Relaxed structures: Pnma LaCrO3(110) on P3221 SiO2(10-10)

1 cell of LaCrO3(110) on 2 of SiO2(10-10), with [001] along [0001]; the film is strained by +2.9% and −2.4% in the plane and +0.2% along its normal. The learned potential PET-MAD placed the film on the substrate, for up to three pairs of terminations. DFT then relaxed up to 6 Å on each side of the interface, with the rest of the substrate held and the rest of the film rigid, and the same atoms of each slab alone.

The interface (18 Cr, 18 La, 114 O and 30 Si atoms), relaxed in r2SCAN+rVV10:
180
Lattice="0 5.3827 0 -9.748 0 0 0 0 56" pbc="T T F"
O -5.275 4.505 7.041
O -0.401 4.505 7.041
Si -4.905 3.753 8.293
Si -0.031 3.753 8.293
O -5.613 2.419 8.835
O -0.739 2.419 8.835
O -8.673 4.196 9.389
O -3.799 4.196 9.389
O -7.62 1.178 9.979
O -2.746 1.178 9.979
Si -6.153 1.794 10.224
Si -1.279 1.794 10.224
Si -8.588 5.38 10.5
Si -3.714 5.38 10.5
O -5.193 0.599 10.731
O -0.319 0.599 10.731
O -6.186 2.972 11.327
O -1.312 2.972 11.327
O -8.052 4.76 11.884
O -3.178 4.76 11.884
Si -7.129 3.579 12.487
Si -2.255 3.579 12.487
O -8.072 2.396 13.051
O -3.198 2.396 13.051
O -6.204 4.193 13.652
O -1.33 4.193 13.652
O -5.219 1.19 14.22
O -0.345 1.19 14.22
Si -8.616 1.794 14.446
Si -3.742 1.794 14.446
Si -6.179 0 14.746
Si -1.305 0 14.746
O -7.656 0.604 14.972
O -2.782 0.604 14.972
O -8.641 2.984 15.54
O -3.767 2.984 15.54
O -5.636 4.779 16.138
O -0.762 4.779 16.138
Si -9.575 3.588 16.706
Si -4.701 3.588 16.706
O -5.636 2.398 17.275
O -0.762 2.398 17.275
O -8.641 4.193 17.873
O -3.767 4.193 17.873
O -7.656 1.19 18.441
O -2.782 1.19 18.441
Si -6.179 1.794 18.667
Si -1.305 1.794 18.667
Si -8.616 0 18.967
Si -3.742 0 18.967
O -5.219 0.604 19.193
O -0.345 0.604 19.193
O -6.204 2.984 19.761
O -1.33 2.984 19.761
O -8.073 4.779 20.359
O -3.199 4.779 20.359
Si -7.138 3.588 20.927
Si -2.264 3.588 20.927
O -8.073 2.398 21.496
O -3.199 2.398 21.496
O -6.204 4.193 22.094
O -1.33 4.193 22.094
O -5.219 1.19 22.662
O -0.345 1.19 22.662
Si -8.616 1.794 22.888
Si -3.742 1.794 22.888
Si -6.185 0.001 23.185
Si -1.294 5.381 23.184
O -7.665 0.6 23.416
O -2.769 0.604 23.384
O -8.551 3.04 23.915
O -3.888 2.884 24.106
O -5.668 4.768 24.581
O -0.724 4.76 24.562
Si -9.555 3.529 25.07
Si -4.916 3.489 25.218
O -0.737 2.229 25.349
O -5.971 2.404 25.801
O -2.813 0.647 26.295
O -8.653 4.022 26.341
Si -1.495 1.529 26.599
O -4.231 3.975 26.594
O -0.433 0.452 27.218
O -7.606 1.078 27.194
Si -6.223 1.932 27.348
Si -8.67 5.291 27.374
Si -3.801 5.314 27.36
O -1.978 2.701 27.544
O -5.03 0.907 27.767
O -6.339 3.05 28.529
O -3.14 4.94 28.82
O -8.578 4.712 28.893
La -1.057 3.706 29.216
O -0.838 1.33 29.615
Cr -7.582 3.447 29.997
Cr -2.582 0.906 30.192
La -4.674 3.547 30.846
O -6.833 2.039 30.964
O -2.505 2.558 31.149
O -9.22 3.32 31.135
O -4.335 0.526 31.151
La -9.122 0.775 31.277
O -6.878 4.66 31.284
O -1.706 5.115 31.348
Cr -5.992 0.838 32.191
Cr -1.172 3.523 32.32
O -5.088 2.378 33.013
La -2.928 0.862 33.282
O -0.656 1.917 33.293
O -7.638 1.09 33.372
O -9.733 4.596 33.428
La -7.545 3.512 33.456
O -2.691 3.835 33.521
O -5.298 5.03 33.608
Cr -9.276 0.785 34.493
Cr -4.402 3.515 34.477
O -3.466 2.018 35.331
La -1.24 3.456 35.488
O -1.147 0.473 35.635
O -8.806 2.316 35.633
O -6.081 3.165 35.554
O -8.143 5.019 35.586
La -5.945 0.765 35.719
O -3.751 4.707 35.887
Cr -2.785 0.813 36.724
Cr -7.658 3.505 36.724
O -1.817 2.303 37.559
La -9.376 0.862 37.73
O -4.422 1.152 37.814
O -6.509 4.692 37.815
O -7.174 1.988 37.858
O -9.235 3.842 37.895
La -4.33 3.552 37.96
O -2.104 4.991 38.116
Cr -6.037 0.813 38.962
Cr -1.162 3.505 38.962
O -0.219 2.018 39.806
O -2.834 3.165 40.03
La -7.741 3.456 39.964
O -7.649 0.473 40.11
O -5.559 2.316 40.108
O -4.896 5.019 40.062
La -2.698 0.765 40.194
O -0.504 4.707 40.363
Cr -9.286 0.813 41.199
Cr -4.411 3.505 41.2
O -8.318 2.303 42.035
La -6.129 0.862 42.205
O -1.175 1.152 42.29
O -3.927 1.988 42.333
O -3.262 4.692 42.291
La -1.083 3.552 42.436
O -5.988 3.842 42.371
O -8.605 4.991 42.591
Cr -2.79 0.813 43.438
Cr -7.663 3.505 43.438
O -6.731 1.992 44.302
La -4.537 3.452 44.395
O -2.358 2.387 44.537
O -9.311 3.178 44.5
O -1.601 5.06 44.492
O -4.379 0.461 44.675
La -9.181 0.768 44.659
O -6.946 4.687 44.835
Cr -1.176 3.573 45.623
Cr -6.062 0.756 45.781
O -5.149 2.29 46.526
O -7.785 1.074 46.74
O -0.808 2.014 46.684
La -2.926 0.983 46.781
O -2.764 4.027 46.758
O -9.72 4.664 46.774
La -7.617 3.493 46.918
O -5.47 4.906 47.304
Cr -4.36 3.527 47.714
Cr -9.416 1.012 47.862
O -8.841 2.618 48.738
O -3.392 2.503 48.82
La -1.195 3.538 48.863
O -1.053 0.421 48.954

The strained slab of Pnma LaCrO3(110) alone (18 Cr, 18 La and 54 O atoms), relaxed in r2SCAN+rVV10:
90
Lattice="0 5.3827 0 -9.748 0 0 0 0 33.6" pbc="T T F"
O -1.299 1.168 6.877
La -1.253 3.471 6.896
O -8.842 4.518 6.951
O -3.319 4.391 7.054
Cr -2.755 0.624 7.944
Cr -7.835 3.504 8.037
O -6.723 2.061 8.652
La -4.575 3.487 8.901
La -9.237 0.66 8.976
O -2.433 2.341 8.987
O -9.402 3.017 8.954
O -4.389 0.485 9.086
O -1.639 5.031 9.093
O -6.994 4.652 9.209
Cr -6.087 0.82 10.03
Cr -1.238 3.425 10.127
O -5.18 2.268 10.968
La -2.956 0.827 11.114
O -7.776 1.098 11.111
O -0.765 1.897 11.219
O -0.046 4.565 11.213
O -2.821 3.792 11.261
La -7.605 3.488 11.36
O -5.43 4.962 11.468
Cr -9.345 0.757 12.303
Cr -4.473 3.475 12.333
O -3.517 1.986 13.17
La -1.291 3.424 13.327
O -6.132 3.133 13.394
O -8.194 4.987 13.425
O -1.198 0.441 13.474
O -8.857 2.284 13.472
La -5.996 0.733 13.558
O -3.801 4.675 13.727
Cr -2.836 0.781 14.563
Cr -7.708 3.472 14.563
O -1.867 2.271 15.399
La -9.427 0.829 15.569
O -4.473 1.12 15.653
O -7.224 1.955 15.697
O -9.285 3.81 15.735
O -6.559 4.66 15.655
La -4.381 3.52 15.8
O -2.155 4.958 15.955
Cr -6.087 0.781 16.801
Cr -1.213 3.473 16.802
O -0.27 1.986 17.646
La -7.792 3.424 17.803
O -7.699 0.441 17.95
O -5.61 2.284 17.947
O -2.885 3.133 17.869
O -4.947 4.987 17.901
La -2.749 0.733 18.034
O -0.554 4.675 18.202
Cr -9.337 0.781 19.038
Cr -4.461 3.472 19.039
O -8.368 2.271 19.874
La -6.18 0.829 20.044
O -1.226 1.12 20.129
O -3.312 4.66 20.13
O -3.977 1.955 20.172
O -6.038 3.81 20.21
La -1.134 3.52 20.275
O -8.656 4.958 20.431
Cr -2.84 0.781 21.277
Cr -7.714 3.473 21.277
O -6.782 1.96 22.142
La -4.588 3.42 22.234
O -9.361 3.146 22.339
O -1.652 5.028 22.331
O -2.409 2.355 22.377
O -4.43 0.429 22.515
La -9.232 0.736 22.498
O -6.996 4.655 22.674
Cr -1.227 3.541 23.463
Cr -6.113 0.723 23.62
O -5.2 2.258 24.365
O -0.858 1.982 24.523
O -7.836 1.042 24.579
La -2.977 0.951 24.621
O -2.815 3.995 24.598
O -0.023 4.632 24.614
La -7.668 3.461 24.757
O -5.521 4.874 25.144
Cr -4.41 3.495 25.553
Cr -9.467 0.98 25.701
O -8.892 2.586 26.577
O -3.443 2.471 26.66
La -1.246 3.506 26.702
O -1.103 0.389 26.793

The interface (18 Cr, 18 La, 114 O and 30 Si atoms), relaxed in r2SCAN+rVV10:
180
Lattice="0 5.3827 0 -9.748 0 0 0 0 56" pbc="T T F"
O -5.275 4.505 6.859
O -0.401 4.505 6.859
Si -4.905 3.753 8.11
Si -0.031 3.753 8.11
O -5.613 2.419 8.652
O -0.739 2.419 8.652
O -8.673 4.196 9.206
O -3.799 4.196 9.206
O -7.62 1.178 9.796
O -2.746 1.178 9.796
Si -6.153 1.794 10.041
Si -1.279 1.794 10.041
Si -8.588 5.38 10.317
Si -3.714 5.38 10.317
O -5.193 0.599 10.548
O -0.319 0.599 10.548
O -6.186 2.972 11.144
O -1.312 2.972 11.144
O -8.052 4.76 11.701
O -3.178 4.76 11.701
Si -7.129 3.579 12.304
Si -2.255 3.579 12.304
O -8.072 2.396 12.868
O -3.198 2.396 12.868
O -6.204 4.193 13.469
O -1.33 4.193 13.469
O -5.219 1.19 14.037
O -0.345 1.19 14.037
Si -8.616 1.794 14.263
Si -3.742 1.794 14.263
Si -6.179 0 14.563
Si -1.305 0 14.563
O -7.656 0.604 14.789
O -2.782 0.604 14.789
O -8.641 2.984 15.357
O -3.767 2.984 15.357
O -5.636 4.779 15.955
O -0.762 4.779 15.955
Si -9.575 3.588 16.524
Si -4.701 3.588 16.524
O -5.636 2.398 17.092
O -0.762 2.398 17.092
O -8.641 4.193 17.69
O -3.767 4.193 17.69
O -7.656 1.19 18.258
O -2.782 1.19 18.258
Si -6.179 1.794 18.484
Si -1.305 1.794 18.484
Si -8.616 0 18.784
Si -3.742 0 18.784
O -5.219 0.604 19.01
O -0.345 0.604 19.01
O -6.204 2.984 19.578
O -1.33 2.984 19.578
O -8.073 4.779 20.176
O -3.199 4.779 20.176
Si -7.138 3.588 20.745
Si -2.264 3.588 20.745
O -8.073 2.398 21.313
O -3.199 2.398 21.313
O -6.204 4.193 21.911
O -1.33 4.193 21.911
O -5.219 1.19 22.479
O -0.345 1.19 22.479
Si -8.616 1.794 22.705
Si -3.742 1.794 22.705
Si -6.199 0.009 22.98
Si -1.273 5.372 23.015
O -7.682 0.581 23.197
O -2.752 0.616 23.238
O -8.558 2.949 23.822
O -3.855 2.933 23.871
O -5.733 4.782 24.376
O -0.594 4.784 24.354
Si -9.391 3.641 25.01
Si -4.7 3.726 25.006
O -0.674 2.548 25.634
O -3.688 4.673 25.847
O -5.564 2.729 25.935
O -8.244 4.124 26.099
O -0.309 0.122 26.847
Si -0.944 1.603 26.916
O -7.47 1.189 26.995
O -2.564 1.373 26.956
Si -3.699 0.202 27.177
Si -8.446 5.296 27.22
Si -6.124 2.088 27.322
O -5.02 0.95 27.691
O -0.035 2.293 28.093
O -3.522 4.481 28.365
O -6.186 3.156 28.545
O -8.618 4.976 28.815
La -1.301 3.997 29.038
O -1.629 0.878 29.34
Cr -4.694 3.735 29.738
Cr -9.542 1.165 29.85
O -7.813 1.468 30.889
O -0.43 2.619 30.86
La -7.761 3.834 30.909
O -2.934 3.96 30.909
O -5.535 4.932 30.912
O -5.034 2.346 30.981
La -2.994 1.072 31.109
O -0.191 5.203 31.215
Cr -6.213 1.125 31.939
Cr -1.251 3.798 32.13
O -2.234 2.368 32.976
O -6.699 2.622 33.137
La -4.516 3.768 33.071
O -7.278 5.303 33.096
O -4.587 0.821 33.206
La -9.419 1.112 33.226
O -9.438 3.514 33.252
O -2.026 5.072 33.361
Cr -2.902 1.136 34.314
Cr -7.798 3.828 34.271
O -3.853 2.611 35.121
La -6.079 1.173 35.278
O -1.238 1.464 35.345
O -8.261 2.314 35.423
O -6.172 4.157 35.425
O -8.924 4.993 35.377
La -1.374 3.864 35.509
O -3.568 5.305 35.678
Cr -9.409 1.125 36.515
Cr -4.534 3.817 36.514
O -5.503 2.326 37.35
La -7.691 3.768 37.52
O -0.145 2.642 37.648
O -2.897 3.478 37.604
O -0.81 5.32 37.606
O -7.832 0.787 37.686
La -2.989 1.078 37.751
O -5.215 5.021 37.906
Cr -6.157 1.124 38.753
Cr -1.282 3.816 38.752
O -7.1 2.611 39.597
La -9.326 1.173 39.754
O -4.485 1.464 39.82
O -1.76 2.314 39.899
O -9.418 4.157 39.901
O -2.423 4.993 39.852
La -4.621 3.864 39.985
O -6.815 5.305 40.153
Cr -2.908 1.125 40.99
Cr -7.781 3.817 40.99
O -8.749 2.326 41.825
La -1.19 3.768 41.996
O -3.392 2.642 42.123
O -6.144 3.478 42.08
O -4.057 5.32 42.081
O -1.331 0.787 42.161
La -6.236 1.078 42.226
O -8.462 5.021 42.382
Cr -9.404 1.124 43.229
Cr -4.529 3.816 43.228
O -0.517 2.661 44.024
La -2.873 1.147 44.188
O -7.744 1.443 44.353
O -5.033 2.309 44.388
La -7.778 3.837 44.416
O -2.917 4.133 44.351
O -5.646 5.025 44.352
O -0.354 5.318 44.606
Cr -1.265 3.814 45.393
Cr -6.074 1.106 45.646
O -2.075 2.24 46.12
La -4.305 3.727 46.532
O -4.378 0.759 46.621
La -9.477 1.063 46.593
O -6.592 2.72 46.63
O -9.391 3.492 46.565
O -7.311 5.343 46.629
O -1.969 4.912 46.895
Cr -2.749 1.261 47.608
Cr -7.722 3.8 47.597
O -3.367 2.84 48.453
O -1.06 1.294 48.576
La -1.09 3.684 48.782
O -8.592 3.818 49.129

The strained slab of Pnma LaCrO3(110) alone (18 Cr, 18 La and 54 O atoms), relaxed in r2SCAN+rVV10:
90
Lattice="0 5.3827 0 -9.748 0 0 0 0 34.56" pbc="T T F"
O -3.506 3.817 6.88
La -1.218 3.989 7.246
O -1.342 0.93 7.484
O -8.769 4.826 7.633
Cr -4.37 3.86 8.395
Cr -9.394 1.045 8.454
O -0.434 2.76 9.163
La -2.716 1.226 9.444
O -2.767 4.17 9.416
O -7.744 1.496 9.462
O -4.879 2.373 9.459
O -5.528 4.959 9.472
La -7.783 3.93 9.551
O -0.36 0.097 9.886
Cr -6.072 1.174 10.473
Cr -1.163 3.87 10.611
O -2.082 2.356 11.416
La -4.395 3.839 11.595
O -7.157 0.018 11.68
O -4.445 0.865 11.707
O -6.548 2.688 11.696
O -9.271 3.582 11.673
La -9.314 1.179 11.845
O -1.933 5.02 11.978
Cr -2.797 1.171 12.811
Cr -7.659 3.884 12.803
O -3.736 2.664 13.651
La -5.963 1.226 13.808
O -1.121 1.517 13.875
O -8.808 5.046 13.907
O -8.145 2.367 13.953
La -1.258 3.917 14.039
O -6.055 4.209 13.955
O -3.452 5.358 14.208
Cr -9.293 1.178 15.045
Cr -4.418 3.869 15.044
O -5.386 2.379 15.88
La -7.574 3.821 16.05
O -2.781 3.53 16.134
O -0.694 5.373 16.136
O -7.716 0.84 16.216
O -0.029 2.695 16.178
La -2.873 1.13 16.281
O -5.099 5.074 16.436
Cr -6.041 1.177 17.283
Cr -1.166 3.869 17.282
O -6.983 2.664 18.127
La -9.21 1.226 18.284
O -4.368 1.517 18.35
O -1.643 2.367 18.429
O -9.302 4.209 18.431
O -2.307 5.046 18.382
La -4.504 3.917 18.515
O -6.699 5.358 18.683
Cr -2.792 1.178 19.52
Cr -7.664 3.869 19.52
O -8.633 2.379 20.355
La -1.073 3.821 20.526
O -6.028 3.53 20.61
O -3.941 5.373 20.611
O -1.215 0.84 20.691
O -3.276 2.695 20.654
La -6.119 1.13 20.756
O -8.346 5.074 20.912
Cr -9.288 1.177 21.759
Cr -4.413 3.869 21.758
O -0.401 2.713 22.554
La -2.757 1.199 22.718
O -7.628 1.496 22.883
O -4.917 2.362 22.918
La -7.662 3.889 22.946
O -2.801 4.185 22.881
O -5.53 5.078 22.882
O -0.238 5.37 23.137
Cr -1.149 3.867 23.923
Cr -5.958 1.159 24.176
O -1.958 2.293 24.65
La -9.36 1.116 25.123
O -9.274 3.545 25.095
La -4.189 3.78 25.062
O -7.194 0.013 25.159
O -4.261 0.811 25.151
O -6.475 2.773 25.16
O -1.852 4.965 25.425
Cr -2.633 1.314 26.138
Cr -7.606 3.853 26.127
O -3.251 2.893 26.983
O -0.944 1.347 27.106
La -0.974 3.736 27.312
O -8.475 3.871 27.66

The interface (18 Cr, 18 La, 114 O and 30 Si atoms), relaxed in r2SCAN+rVV10:
180
Lattice="0 5.3827 0 -9.748 0 0 0 0 56" pbc="T T F"
O -8.764 3.945 7.416
O -3.89 3.945 7.416
O -6.995 0.761 7.654
O -2.122 0.761 7.654
Si -8.28 5.165 8.205
Si -3.406 5.165 8.205
Si -5.91 1.584 8.423
Si -1.036 1.584 8.423
O -9.342 1.032 8.511
O -4.468 1.032 8.511
O -6.19 2.802 9.367
O -1.316 2.802 9.367
O -7.778 4.863 9.769
O -2.904 4.863 9.769
Si -7.112 3.586 10.465
Si -2.238 3.586 10.465
O -8.122 2.469 11.04
O -3.248 2.469 11.04
O -6.176 4.16 11.651
O -1.302 4.16 11.651
O -5.216 1.18 12.174
O -0.342 1.18 12.174
Si -8.619 1.802 12.419
Si -3.745 1.802 12.419
Si -6.179 0 12.72
Si -1.305 0 12.72
O -7.656 0.604 12.946
O -2.782 0.604 12.946
O -8.641 2.984 13.514
O -3.767 2.984 13.514
O -5.636 4.779 14.112
O -0.762 4.779 14.112
Si -9.575 3.588 14.68
Si -4.701 3.588 14.68
O -5.636 2.398 15.249
O -0.762 2.398 15.249
O -8.641 4.193 15.847
O -3.767 4.193 15.847
O -7.656 1.19 16.415
O -2.782 1.19 16.415
Si -6.179 1.794 16.641
Si -1.305 1.794 16.641
Si -8.616 0 16.941
Si -3.742 0 16.941
O -5.219 0.604 17.167
O -0.345 0.604 17.167
O -6.204 2.984 17.735
O -1.33 2.984 17.735
O -8.073 4.779 18.333
O -3.199 4.779 18.333
Si -7.138 3.588 18.901
Si -2.264 3.588 18.901
O -8.073 2.398 19.47
O -3.199 2.398 19.47
O -6.204 4.193 20.068
O -1.33 4.193 20.068
O -5.219 1.19 20.636
O -0.345 1.19 20.636
Si -8.616 1.794 20.862
Si -3.742 1.794 20.862
Si -6.179 0 21.162
Si -1.305 0 21.162
O -7.656 0.604 21.388
O -2.782 0.604 21.388
O -8.641 2.984 21.956
O -3.767 2.984 21.956
O -5.686 4.727 22.551
O -0.79 4.757 22.551
Si -9.539 3.628 23.132
Si -4.686 3.599 23.128
O -5.491 2.359 23.806
O -0.628 2.41 23.786
O -3.749 4.342 24.205
O -8.593 4.35 24.214
O -2.453 1.073 25.08
O -7.288 0.981 25.206
Si -5.943 1.847 25.273
Si -1.07 1.892 25.253
Si -8.48 5.306 25.51
Si -3.526 5.318 25.454
O -0.026 0.815 25.836
O -4.828 0.831 25.919
O -6.048 3.164 26.2
O -1.159 3.216 26.181
O -8.27 4.353 26.798
O -3.27 4.425 26.774
Si -2.073 3.498 27.531
Si -6.968 3.659 27.471
O -2.105 1.977 28.152
O -6.344 4.835 28.426
O -7.083 2.395 28.474
La -4.335 0.834 28.651
O -1.681 4.544 28.69
O -4.256 3.077 28.914
Cr -1.214 0.853 29.625
Cr -5.901 3.429 29.797
O -0.226 2.25 30.388
La -7.816 0.856 30.501
O -2.816 0.979 30.616
O -5.63 1.796 30.798
La -2.638 3.511 30.824
O -7.543 3.875 30.862
O -4.851 4.568 30.906
O -0.367 5.079 30.961
Cr -9.235 3.477 31.771
Cr -4.39 0.744 31.913
O -8.303 1.927 32.624
O -3.864 2.34 32.919
O -1.152 3.148 32.881
La -6.112 3.421 32.89
O -3.181 5.045 33.002
O -5.915 0.433 33.107
La -0.995 0.738 33.1
O -8.576 4.625 33.255
Cr -7.616 0.757 34.08
Cr -2.738 3.474 34.075
O -6.668 2.247 34.932
La -4.442 0.809 35.089
O -9.283 1.101 35.155
O -2.26 1.95 35.234
O -4.349 3.793 35.236
O -1.596 4.63 35.187
La -9.147 3.501 35.32
O -6.952 4.942 35.488
Cr -1.111 0.761 36.325
Cr -5.987 3.453 36.325
O -5.018 1.963 37.16
La -2.83 3.404 37.331
O -7.624 3.114 37.415
O -9.71 4.956 37.416
O -2.688 0.423 37.496
O -0.627 2.278 37.459
La -7.532 0.714 37.561
O -5.305 4.658 37.717
Cr -4.363 0.761 38.563
Cr -9.238 3.453 38.563
O -3.421 2.247 39.407
La -1.195 0.809 39.564
O -6.036 1.101 39.631
O -8.761 1.95 39.709
O -1.102 3.793 39.711
O -8.098 4.63 39.663
La -5.9 3.501 39.795
O -3.705 4.942 39.964
Cr -7.612 0.761 40.801
Cr -2.74 3.453 40.8
O -1.771 1.963 41.636
La -9.331 3.404 41.806
O -7.128 2.278 41.934
O -4.377 3.114 41.891
O -6.463 4.956 41.892
O -9.189 0.423 41.972
La -4.285 0.714 42.037
O -2.058 4.658 42.192
Cr -1.116 0.761 43.039
Cr -5.991 3.453 43.039
O -0.184 2.274 43.903
La -7.738 0.814 43.996
O -2.764 1.088 44.1
O -5.56 1.879 44.138
O -4.803 4.588 44.093
La -2.635 3.498 44.26
O -7.581 3.805 44.276
O -0.399 4.961 44.436
Cr -4.378 0.693 45.224
Cr -9.263 3.51 45.382
O -8.351 1.975 46.127
O -4.009 2.252 46.285
O -1.239 3.192 46.341
O -5.965 0.239 46.359
La -6.127 3.283 46.382
O -3.173 4.985 46.375
La -1.071 0.773 46.519
O -8.672 4.743 46.906
Cr -7.561 0.739 47.315
Cr -2.87 3.254 47.463
O -2.295 1.648 48.339
O -6.593 1.762 48.421
La -4.397 0.728 48.464
O -4.254 3.845 48.555
